Relaxed structures from a DFT study of a regular O atom near the interface of amorphous Al2O3 on amorphous InGaZn4O7

They can include metastable forms and reference structures, such as a clean host or a free molecule. Learned potentials proposed many of the starting structures, and made any amorphous part.

A reaction's end (Al52Ga11HIn11O155Zn44, charge +1), relaxed in r2SCAN:
274
Lattice="11 0 0 0 11 0 0 0 25.5228" pbc="T T T"
O 2.175 0.282 0.036
Al 3.609 1.308 0.058
Zn 0.551 1.292 0.205
O 8.602 7.78 0.153
O 5.417 4.088 0.272
Al 10.723 4.55 0.338
Zn 2.228 6.981 0.408
Zn 10.546 7.911 0.411
Zn 5.088 8.673 0.373
Ga 6.652 0.484 0.512
In 7.703 5.846 0.632
O 7.003 9.714 0.573
O 3.207 8.82 0.807
Zn 8.633 2.296 1.423
O 2.94 5.537 1.405
O 6.057 7.206 1.363
Zn 4.811 5.859 1.63
O 3.962 1.873 1.699
O 10.429 1.555 1.837
O 6.888 1.333 2.131
O 7.764 3.97 2.059
O 10.871 4.464 2.133
O 0.887 7.595 2.103
In 7.797 8.468 2.103
In 5.724 3.13 2.325
O 8.701 6.588 2.531
Zn 1.347 5.697 2.616
Zn 2.291 8.95 2.594
Zn 10.739 10.913 2.828
O 9.57 9.368 2.95
Ga 3.063 0.966 3.074
O 1.68 10.71 3.053
Zn 0.341 2.774 3.168
H 4.029 7.245 3.238
O 4.869 4.903 3.289
In 8.95 4.815 3.639
Zn 10.492 7.691 3.562
O 6.979 9.587 3.625
O 3.745 8.021 3.737
O 2.177 2.459 3.797
O 4.416 10.995 3.841
Zn 6.316 0.617 3.877
O 5.495 2.53 4.397
O 1.959 5.492 4.468
Zn 5.38 8.968 4.526
Ga 8.66 10.031 4.597
O 10.207 3.362 4.706
In 3.418 3.859 4.698
O 10.279 0.175 4.803
Zn 5.742 5.769 4.789
O 0.897 8.382 4.879
O 9.961 6.285 5.019
Zn 2.511 7.294 5.195
O 7.559 5.037 5.262
Zn 0.975 10.318 5.325
O 7.669 0.438 5.359
O 6.334 7.396 5.562
Zn 4.302 0.529 5.724
O 8.919 8.622 5.745
In 0.372 4.818 5.767
Zn 9.445 1.595 5.919
Ga 8.114 6.867 5.913
O 4.665 4.699 6.079
O 2.453 0.25 6.195
In 6.462 3.261 6.192
O 5.095 9.786 6.239
O 1.87 3.599 6.648
In 10.706 7.942 6.653
O 3.276 7.762 6.872
Zn 6.673 10.839 6.949
O 5.41 1.484 7.039
Zn 1.558 1.669 7.045
O 8.214 2.484 7.138
Zn 5.38 8.203 7.309
O 0.598 6.17 7.428
O 0.748 9.542 7.419
Zn 2.817 9.623 7.448
O 10.732 1.512 7.581
O 8.779 6.932 7.72
Zn 4.7 5.146 7.971
O 6.262 4.058 8.207
Zn 2.364 6.797 8.248
O 6.781 9.611 8.434
Zn 9.732 2.886 8.544
Ga 2.007 3.851 8.523
O 5.62 6.772 8.545
Zn 4.267 1.2 8.589
Zn 0.064 10.876 8.644
Zn 7.02 2.376 8.799
O 2.587 2.131 8.88
Zn 7.313 5.635 8.878
O 3.873 10.314 8.931
Zn 10.266 5.731 8.963
O 3.142 5.143 9.126
In 8.374 8.524 9.21
O 8.81 4.485 9.332
O 0.421 4.024 9.403
O 9.545 10.169 9.688
O 2.345 7.767 9.845
O 5.723 1.402 9.933
O 8.588 2.059 10.065
Zn 5.713 10.238 10.085
O 10.428 7.181 10.234
O 1.188 10.986 10.248
O 7.542 7.068 10.432
Zn 5.536 7.282 10.41
In 2.864 9.622 10.706
Ga 8.581 0.392 10.823
In 2.165 1.711 10.979
Ga 8.444 3.691 11.108
Ga 1.072 7.288 11.053
Zn 3.476 5.12 11.235
O 4.781 8.848 11.249
O 6.619 3.923 11.324
O 7.22 10.329 11.321
Ga 5.428 2.49 11.382
Zn 0.432 4.409 11.374
Zn 10.809 10.016 11.421
O 3.723 3.198 11.492
O 3.511 0.33 11.806
O 9.629 4.955 11.827
Zn 8.99 6.952 11.755
O 4.95 6.145 11.947
O 1.709 5.791 12.028
O 1.205 8.831 12.046
O 9.787 0.443 12.193
O 0.74 2.675 12.151
O 9.419 8.658 12.639
Zn 6.483 5.31 12.765
O 8.463 2.657 12.865
Zn 4.748 7.848 12.987
Zn 7.758 9.582 13.02
O 5.658 1.63 13.109
Ga 10.197 2.007 13.137
Al 4.145 0.538 13.41
O 8.016 6.236 13.599
Zn 0.022 8.592 13.696
Zn 9.681 5.286 13.789
O 3.017 7.536 13.864
Zn 4.323 3.274 14.05
Al 2.011 6.078 14.015
Ga 7.125 2.43 14.1
Zn 1.594 2.688 14.139
O 6.354 8.32 14.096
O 2.734 4.435 14.209
O 0.225 6.671 14.212
O 3.217 1.67 14.283
O 6.194 4.078 14.319
O 4.241 9.983 14.317
O 0.229 1.247 14.404
O 10.527 3.72 14.376
O 7.218 10.637 14.591
O 1.251 9.625 14.835
Al 2.871 8.921 14.932
Al 7.585 7.312 14.964
Al 5.797 9.758 15.242
Al 0.382 0.002 15.55
O 7.811 1.89 15.745
O 9.06 7.825 15.828
O 9.726 10.421 15.943
Al 8.141 0.181 15.959
Al 5.901 4.774 16.046
O 4.356 5.699 15.999
O 1.825 6.007 15.973
Al 0.187 6.709 16.042
O 4.597 3.251 16.14
Al 10.759 3.768 16.097
Al 2.967 4.442 16.134
O 1.498 3.259 16.244
O 6.846 6.365 16.23
O 5.329 0.158 16.536
O 10.1 5.413 16.564
O 3.202 8.412 16.578
O 6.37 8.894 16.688
O 7.394 4.146 16.971
Al 9.742 8.965 16.959
O 0.909 0.535 17.061
Al 4.838 1.783 17.084
O 0.34 8.186 17.061
O 9.856 2.852 17.23
Al 3.523 6.492 17.402
Al 1.618 2.003 17.519
Al 7.963 2.525 17.511
Al 8.534 5.379 17.512
O 7.74 0.014 17.707
Al 6.428 7.459 17.792
Al 1.934 8.648 17.811
O 3.288 1.539 17.924
O 3.075 4.725 17.924
Al 6.082 10.242 17.957
O 6.168 2.321 18.188
O 5.034 6.553 18.433
O 7.789 6.606 18.567
O 2.435 7.2 18.621
O 9.48 9.424 18.661
O 2.217 10.028 18.826
O 1.095 2.939 18.92
O 8.782 1.899 19.087
Al 10.194 3.073 19.081
O 9.174 4.577 19.069
O 5.991 8.822 19.072
Al 8.938 0.136 19.223
Al 3.324 0.341 19.228
O 5.084 0.127 19.306
Al 2.515 4.177 19.48
Al 5.755 3.086 19.703
O 6.462 4.681 20.048
O 3.959 3.094 20.103
O 1.137 5.301 20.056
Al 8.19 5.614 20.135
Al 5.198 5.919 20.073
O 0.728 8.4 20.142
Al 10.001 8.494 20.056
O 10.671 0.244 20.26
Al 2.018 6.962 20.324
Al 1.182 10.135 20.404
O 9.348 6.978 20.47
O 3.578 5.562 20.636
Al 5.045 8.633 20.559
O 7.759 10.801 20.551
Al 6.102 0.329 20.823
O 2.447 0.415 20.771
O 10.514 3.033 20.927
O 3.317 8.325 20.982
O 5.933 2.054 21.137
O 5.857 7.148 21.188
Al 0.555 4.365 21.398
Al 10.723 1.432 21.646
O 9.526 9.182 21.644
O 5.312 9.976 21.65
Al 4.293 2.609 21.838
O 2.169 3.744 22.011
O 8.364 5.53 22.021
O 1.835 6.63 22.141
Al 9.031 7.279 22.188
Al 8.407 10.489 22.22
O 0.973 10.034 22.349
O 9.217 1.148 22.521
Al 3.276 5.314 22.489
Al 2.358 0.295 22.554
O 3.977 1.118 22.746
O 4.702 4.059 22.845
Al 2.981 8.049 22.751
O 1.055 1.582 22.911
O 6.84 0.305 23.022
O 10.78 4.79 22.957
O 7.639 7.933 23.001
Al 5.978 7.216 23.076
O 4.216 6.797 23.17
Al 8.948 4.554 23.326
O 10.439 7.477 23.28
Al 10.62 9.299 23.349
O 7.506 3.382 23.448
Al 5.078 10.563 23.371
O 3.265 9.835 23.499
Al 7.879 1.659 23.556
Al 1.618 3.205 23.715
Al 0.82 6.337 23.655
O 8.977 9.952 23.889
Al 6.007 4.257 24.041
O 2.247 5.046 24.059
O 5.756 8.862 24.087
O 6.567 5.896 24.226
O 1.956 7.839 24.241
Al 7.705 8.896 24.534
O 3.011 2.65 24.694
Al 2.131 9.552 25.003
O 5.05 0.4 25.095
O 0.423 3.123 25.105
O 9.114 4.69 25.113
O 0.309 9.533 25.07
O 8.009 1.479 25.287
O 0.352 6.134 25.434
Zn 3.391 4.299 25.507

A reaction's end (Al52Ga11HIn11O155Zn44, charge +1), relaxed in r2SCAN:
274
Lattice="11 0 0 0 11 0 0 0 25.5228" pbc="T T T"
O 2.169 0.307 0.023
Al 3.612 1.339 0.056
Zn 3.567 4.37 0.06
Zn 0.539 1.323 0.194
O 5.545 3.936 0.163
Zn 2.314 6.879 0.247
O 8.542 7.697 0.174
Al 10.661 4.581 0.337
Zn 5.048 8.535 0.305
Zn 10.522 7.883 0.415
Ga 6.666 0.501 0.477
In 7.471 5.761 0.578
O 7.042 9.731 0.559
O 3.19 8.795 0.774
Zn 8.599 2.336 1.422
O 2.965 5.593 1.447
O 5.992 7.145 1.393
O 3.937 1.891 1.709
O 10.406 1.582 1.84
O 6.853 1.374 2.101
O 7.749 4.042 2.064
O 10.799 4.505 2.138
O 0.758 7.647 2.105
In 7.755 8.425 2.087
In 5.684 3.219 2.274
Zn 4.43 6.528 2.394
Zn 1.3 5.768 2.553
Zn 2.28 8.888 2.584
H 5.699 9.758 2.589
O 8.751 6.721 2.733
Zn 10.706 10.932 2.809
O 1.635 10.684 3.038
Ga 2.994 0.988 3.052
Zn 0.33 2.829 3.14
O 9.368 9.499 3.067
O 6.352 9.492 3.25
O 4.854 4.898 3.341
Zn 10.399 7.705 3.566
O 3.678 7.884 3.611
In 8.937 4.853 3.656
O 4.338 0.045 3.848
Zn 6.248 0.699 3.85
O 2.135 2.475 3.801
O 5.525 2.543 4.376
O 1.89 5.469 4.427
Zn 5.053 8.861 4.602
O 10.205 3.384 4.715
In 3.393 3.889 4.681
Ga 8.89 10.12 4.792
O 10.374 0.276 4.868
Zn 5.737 5.773 4.858
O 0.841 8.388 4.857
O 9.935 6.289 5.142
Zn 2.507 7.285 5.085
O 7.535 0.232 5.234
O 7.551 5.025 5.285
Zn 1.076 10.305 5.28
O 6.381 7.432 5.555
Zn 4.308 0.582 5.71
In 0.376 4.834 5.795
Zn 9.612 1.761 5.933
Ga 8.147 6.861 5.947
O 8.953 8.666 5.87
O 4.651 4.668 6.102
O 2.475 0.278 6.195
In 6.473 3.249 6.175
O 4.979 9.761 6.273
O 1.865 3.608 6.666
In 10.77 7.932 6.684
O 3.261 7.709 6.801
Zn 6.633 10.782 6.918
O 5.437 1.457 7.039
Zn 1.599 1.674 7.075
O 8.209 2.388 7.085
Zn 5.435 8.172 7.317
O 0.818 9.542 7.411
Zn 2.914 9.601 7.393
O 0.614 6.158 7.477
O 10.774 1.536 7.621
O 8.747 6.9 7.765
Zn 4.712 5.094 7.995
O 6.298 4.031 8.192
Zn 2.411 6.796 8.235
O 6.768 9.566 8.404
Ga 2.008 3.86 8.539
Zn 4.278 1.192 8.592
Zn 9.756 2.867 8.59
O 5.609 6.738 8.553
Zn 0.101 10.85 8.631
Zn 7.035 2.339 8.775
O 2.613 2.142 8.892
Zn 7.33 5.626 8.868
O 3.886 10.309 8.936
Zn 10.268 5.72 8.982
O 3.157 5.136 9.146
In 8.374 8.515 9.224
O 8.82 4.455 9.328
O 0.432 4.013 9.434
O 9.56 10.161 9.661
O 2.349 7.759 9.837
O 5.736 1.389 9.932
O 8.582 2.04 10.061
Zn 5.706 10.218 10.073
O 10.425 7.177 10.245
O 1.194 10.988 10.252
O 7.538 7.051 10.439
Zn 5.537 7.264 10.417
In 2.864 9.616 10.697
Ga 8.589 0.369 10.805
In 2.17 1.71 10.987
Ga 1.076 7.282 11.045
Ga 8.438 3.679 11.11
Zn 3.475 5.114 11.243
O 4.779 8.835 11.248
O 6.616 3.919 11.318
O 7.243 10.273 11.275
Ga 5.434 2.48 11.378
Zn 0.432 4.405 11.399
Zn 10.817 10.014 11.419
O 3.73 3.192 11.511
O 3.515 0.322 11.802
O 9.621 4.944 11.828
Zn 8.986 6.946 11.761
O 1.709 5.79 12.031
O 4.947 6.138 11.957
O 1.207 8.825 12.039
O 9.781 0.434 12.185
O 0.738 2.665 12.159
O 9.417 8.655 12.639
Zn 6.483 5.303 12.764
O 8.455 2.644 12.86
Zn 4.744 7.844 12.989
Zn 7.754 9.578 13.013
O 5.661 1.615 13.102
Ga 10.189 1.997 13.135
Al 4.144 0.534 13.406
O 8.013 6.232 13.599
Zn 0.022 8.584 13.688
Zn 9.675 5.278 13.791
O 3.013 7.535 13.865
Zn 4.312 3.276 14.033
Al 2.006 6.078 14.016
Ga 7.117 2.422 14.099
Zn 1.585 2.675 14.144
O 6.355 8.321 14.092
O 2.719 4.431 14.206
O 0.217 6.664 14.21
O 3.216 1.667 14.276
O 6.186 4.07 14.314
O 4.238 9.98 14.317
O 0.219 1.235 14.401
O 10.51 3.707 14.378
O 7.215 10.641 14.581
O 1.245 9.618 14.83
Al 2.867 8.921 14.931
Al 7.582 7.31 14.962
Al 5.797 9.759 15.237
Al 0.37 10.991 15.546
O 7.803 1.891 15.744
O 9.061 7.812 15.83
O 9.714 10.413 15.939
Al 8.133 0.182 15.957
Al 5.891 4.772 16.04
O 4.345 5.697 15.986
O 1.818 6.013 15.972
Al 0.175 6.71 16.041
O 4.585 3.25 16.133
Al 10.746 3.759 16.099
Al 2.96 4.437 16.124
O 1.487 3.253 16.24
O 6.83 6.366 16.221
O 5.325 0.159 16.532
O 10.095 5.405 16.566
O 3.194 8.415 16.58
O 6.382 8.901 16.683
O 7.385 4.144 16.969
Al 9.732 8.962 16.96
O 0.901 0.524 17.056
Al 4.827 1.783 17.078
O 0.332 8.189 17.061
O 9.845 2.845 17.236
Al 3.505 6.498 17.383
Al 1.606 1.993 17.513
Al 7.949 2.52 17.517
Al 8.529 5.372 17.513
O 7.734 0.03 17.708
Al 6.418 7.459 17.782
Al 1.924 8.654 17.815
O 3.277 1.535 17.919
O 3.063 4.728 17.91
Al 6.078 10.248 17.956
O 6.15 2.325 18.19
O 5.017 6.558 18.416
O 7.775 6.601 18.558
O 2.417 7.196 18.613
O 9.47 9.433 18.658
O 2.212 10.034 18.832
O 1.085 2.935 18.912
O 8.769 1.905 19.101
Al 10.185 3.071 19.091
O 9.167 4.576 19.072
O 5.979 8.824 19.062
Al 8.932 0.143 19.23
Al 3.317 0.348 19.234
O 5.075 0.124 19.307
Al 2.493 4.176 19.453
Al 5.727 3.093 19.702
O 6.442 4.687 20.042
Al 9.996 8.503 20.05
O 3.923 3.102 20.088
O 1.13 5.285 20.06
Al 8.18 5.619 20.13
Al 5.181 5.929 20.057
O 0.722 8.405 20.142
O 10.672 0.248 20.258
Al 2.014 6.954 20.318
Al 1.18 10.138 20.41
O 9.336 6.989 20.453
Al 5.028 8.652 20.549
O 3.562 5.582 20.63
O 7.747 10.803 20.553
Al 6.091 0.339 20.827
O 2.443 0.425 20.784
O 10.522 3.026 20.939
O 3.298 8.345 20.967
O 5.888 2.058 21.133
O 5.839 7.161 21.17
Al 0.565 4.354 21.415
O 9.516 9.183 21.639
Al 10.738 1.424 21.662
O 5.296 9.987 21.656
Al 4.237 2.62 21.826
O 8.365 5.542 22.008
O 2.175 3.759 22.058
O 1.819 6.633 22.131
Al 9.019 7.293 22.173
Al 8.394 10.476 22.223
O 0.955 10.054 22.357
O 9.232 1.117 22.521
Al 3.275 5.337 22.496
Al 2.345 0.312 22.575
Al 2.954 8.08 22.73
O 3.954 1.145 22.775
O 4.693 4.073 22.796
O 1.059 1.605 22.945
O 6.836 0.315 23.023
O 10.782 4.806 22.962
Al 5.961 7.223 23.042
O 7.624 7.933 22.992
O 4.194 6.841 23.159
Al 8.949 4.57 23.315
O 10.415 7.486 23.278
O 7.542 3.371 23.377
Al 10.61 9.305 23.363
Al 5.066 10.577 23.381
Al 7.902 1.656 23.545
O 3.253 9.848 23.499
Al 0.793 6.349 23.636
Al 1.643 3.255 23.778
O 8.962 9.933 23.894
Al 6.024 4.204 23.953
O 2.288 5.101 24.101
O 6.512 5.87 24.147
O 5.754 8.861 24.085
O 1.912 7.873 24.205
Al 7.701 8.872 24.544
O 3.025 2.73 24.763
Al 2.107 9.562 25.013
O 5.045 0.411 25.097
O 0.396 3.16 25.12
O 9.055 4.727 25.107
O 0.282 9.54 25.088
O 8.034 1.499 25.276
O 0.347 6.136 25.422

A reaction's end (Al52Ga11HIn11O155Zn44, charge +1), relaxed in HSE06:
274
Lattice="11 0 0 0 11 0 0 0 25.5228" pbc="T T T"
Al 3.622 1.3 0.031
Zn 3.603 4.279 0.084
Zn 2.415 6.791 0.113
Zn 0.575 1.315 0.193
O 5.56 3.867 0.162
O 8.592 7.727 0.195
Al 10.688 4.576 0.302
Zn 10.614 7.893 0.411
Zn 5.061 8.755 0.355
Ga 6.652 0.469 0.488
In 7.548 5.729 0.582
O 6.978 9.671 0.578
O 3.177 8.755 0.725
O 5.711 7.064 1.343
Zn 8.643 2.23 1.425
O 2.882 5.507 1.403
O 3.975 1.866 1.672
O 10.467 1.559 1.839
O 7.806 3.907 2.031
O 6.883 1.316 2.09
O 10.758 4.531 2.102
H 6.304 6.991 2.122
O 0.796 7.637 2.143
In 7.983 8.579 2.072
In 5.745 3.173 2.281
Zn 1.258 5.754 2.53
Zn 4.168 6.452 2.474
Zn 2.364 8.912 2.549
O 7.955 6.532 2.556
Zn 10.828 10.956 2.877
O 9.645 9.395 2.997
O 1.743 10.694 2.978
Ga 3.079 0.981 3.051
Zn 0.323 2.842 3.152
O 4.849 4.862 3.311
In 8.873 4.853 3.596
O 3.775 7.951 3.631
O 7.02 9.578 3.597
Zn 10.651 7.829 3.719
O 4.437 0.043 3.838
O 2.182 2.479 3.771
Zn 6.34 0.658 3.87
O 5.643 2.551 4.351
O 1.938 5.523 4.408
Zn 5.341 8.945 4.43
Ga 8.662 10.043 4.619
O 10.197 3.418 4.684
In 3.382 3.903 4.667
O 10.295 0.19 4.822
Zn 5.778 5.711 4.82
O 9.926 6.311 4.843
O 0.948 8.411 5.042
Zn 2.624 7.362 5.125
O 7.596 5.03 5.308
O 7.687 0.432 5.371
Zn 0.942 10.339 5.448
O 6.349 7.379 5.544
Zn 4.279 0.472 5.725
In 0.36 4.881 5.697
O 8.975 8.62 5.726
Zn 9.441 1.613 5.933
Ga 8.127 6.886 5.879
O 4.643 4.652 6.074
O 2.442 0.263 6.247
In 6.46 3.229 6.192
O 5.123 9.753 6.178
O 1.814 3.643 6.645
In 10.698 7.979 6.763
O 3.276 7.768 6.884
Zn 6.641 10.83 6.933
O 5.382 1.47 7.021
Zn 1.553 1.717 7.046
O 8.196 2.469 7.158
Zn 5.37 8.164 7.249
O 0.554 6.169 7.396
O 0.729 9.572 7.497
Zn 2.8 9.614 7.494
O 10.729 1.526 7.594
O 8.801 6.979 7.7
Zn 4.692 5.134 7.963
O 6.25 4.05 8.191
Zn 2.347 6.798 8.238
O 6.761 9.629 8.44
Ga 1.971 3.875 8.517
O 5.623 6.763 8.537
Zn 4.25 1.224 8.586
Zn 9.709 2.889 8.555
Zn 0.043 10.922 8.696
Zn 7.009 2.389 8.819
O 2.569 2.165 8.893
Zn 7.295 5.63 8.871
Zn 10.25 5.729 8.979
O 3.854 10.341 8.95
O 3.124 5.152 9.11
In 8.33 8.544 9.201
O 8.785 4.491 9.345
O 0.402 4.045 9.418
O 9.519 10.162 9.703
O 2.317 7.796 9.826
O 5.704 1.418 9.939
O 8.578 2.063 10.087
Zn 5.694 10.255 10.093
O 1.182 0.003 10.285
O 10.445 7.162 10.255
O 7.544 7.088 10.421
Zn 5.532 7.286 10.403
In 2.85 9.634 10.713
Ga 8.569 0.394 10.838
In 2.169 1.719 10.991
Ga 8.434 3.691 11.125
Ga 1.085 7.288 11.059
Zn 3.477 5.115 11.246
O 4.758 8.846 11.241
O 7.202 10.35 11.338
Ga 5.419 2.482 11.401
O 6.614 3.909 11.351
Zn 0.423 4.411 11.396
Zn 10.793 10.003 11.432
O 3.719 3.196 11.498
Zn 8.99 6.958 11.747
O 3.504 0.333 11.819
O 9.615 4.949 11.843
O 4.953 6.151 11.945
O 1.714 5.793 12.035
O 1.205 8.829 12.05
O 9.779 0.443 12.196
O 0.737 2.669 12.159
O 9.421 8.658 12.649
Zn 6.472 5.304 12.785
O 8.465 2.654 12.891
Zn 4.736 7.856 12.984
Zn 7.756 9.584 13.027
O 5.647 1.631 13.128
Ga 10.196 1.996 13.141
Al 4.134 0.538 13.422
O 8.007 6.239 13.611
Zn 0.03 8.577 13.704
Zn 9.672 5.284 13.805
O 3.014 7.539 13.883
Al 2.016 6.078 14.038
Ga 7.122 2.425 14.118
Zn 4.316 3.262 14.081
O 6.348 8.324 14.099
Zn 1.58 2.686 14.153
O 2.729 4.435 14.225
O 0.232 6.665 14.235
O 3.205 1.667 14.288
O 6.187 4.067 14.337
O 4.233 9.986 14.334
O 0.212 1.246 14.42
O 10.533 3.725 14.392
O 7.217 10.633 14.606
O 1.246 9.627 14.848
Al 2.863 8.924 14.949
Al 7.569 7.313 14.974
Al 5.796 9.756 15.248
Al 0.372 0.001 15.561
O 7.803 1.88 15.764
O 9.039 7.822 15.843
Al 8.13 0.173 15.978
O 4.349 5.685 16.006
O 1.832 6.008 15.991
O 9.719 10.418 15.957
Al 10.763 3.767 16.108
Al 2.967 4.434 16.142
Al 5.895 4.768 16.056
Al 0.195 6.702 16.059
O 4.595 3.24 16.16
O 6.819 6.363 16.227
O 1.497 3.256 16.257
O 5.333 0.153 16.548
O 10.105 5.412 16.579
O 3.187 8.408 16.591
O 6.357 8.886 16.692
O 7.394 4.144 16.973
Al 9.732 8.959 16.963
O 0.907 0.535 17.065
Al 4.841 1.772 17.102
O 0.329 8.181 17.066
O 9.852 2.865 17.241
Al 3.505 6.489 17.394
Al 1.62 1.995 17.524
Al 7.963 2.526 17.519
Al 8.546 5.356 17.526
O 7.736 10.995 17.721
Al 6.419 7.444 17.785
Al 1.92 8.64 17.821
O 3.286 1.524 17.933
O 3.075 4.72 17.924
Al 6.081 10.228 17.961
O 6.167 2.32 18.202
O 5.014 6.562 18.434
O 7.774 6.578 18.559
O 2.408 7.181 18.614
O 9.483 9.42 18.664
O 2.205 10.02 18.835
O 1.095 2.928 18.923
O 8.79 1.884 19.081
Al 10.197 3.059 19.092
O 9.17 4.561 19.083
O 6.002 8.809 19.072
Al 8.937 0.125 19.226
Al 3.318 0.325 19.234
O 5.076 0.106 19.307
Al 2.51 4.165 19.465
Al 5.734 3.083 19.709
O 6.444 4.676 20.045
O 3.936 3.09 20.1
O 1.143 5.266 20.063
Al 8.178 5.606 20.128
Al 5.188 5.918 20.065
Al 10 8.492 20.057
O 0.725 8.391 20.156
O 10.671 0.23 20.26
Al 2.023 6.934 20.316
Al 1.177 10.127 20.411
O 9.321 6.985 20.451
Al 5.048 8.624 20.549
O 3.574 5.56 20.634
O 7.755 10.8 20.55
Al 6.097 0.324 20.821
O 2.446 0.403 20.781
O 10.53 3.005 20.94
O 3.318 8.314 20.955
O 5.897 2.043 21.131
O 5.849 7.139 21.188
Al 0.584 4.326 21.408
O 9.506 9.169 21.643
O 5.312 9.965 21.643
Al 10.748 1.401 21.66
Al 4.258 2.604 21.832
O 8.374 5.514 21.999
O 2.193 3.746 22.058
O 1.835 6.606 22.121
Al 9.018 7.266 22.169
Al 8.398 10.475 22.216
O 0.945 10.059 22.352
O 9.243 1.101 22.528
Al 3.287 5.314 22.494
Al 2.35 0.3 22.569
Al 2.972 8.055 22.708
O 3.967 1.121 22.767
O 4.716 4.053 22.807
O 1.071 1.6 22.929
O 10.799 4.79 22.947
O 6.836 0.305 23.001
O 7.635 7.869 23.021
Al 5.962 7.197 23.069
O 4.2 6.815 23.165
Al 8.969 4.543 23.295
O 10.42 7.47 23.252
Al 10.602 9.289 23.342
O 7.563 3.349 23.393
Al 5.073 10.55 23.354
Al 7.907 1.629 23.546
O 3.264 9.82 23.465
Al 0.789 6.338 23.606
Al 1.658 3.239 23.767
O 8.945 9.912 23.886
Al 6.043 4.179 23.974
O 2.312 5.087 24.101
O 5.769 8.841 24.08
O 6.517 5.848 24.205
O 1.907 7.863 24.16
Al 7.702 8.838 24.534
O 3.029 2.688 24.742
Al 2.105 9.537 24.97
O 5.044 0.341 25.092
O 0.42 3.152 25.108
O 9.089 4.728 25.072
O 0.288 9.528 25.052
O 8.033 1.425 25.267
O 0.367 6.137 25.398
O 2.182 0.279 25.489
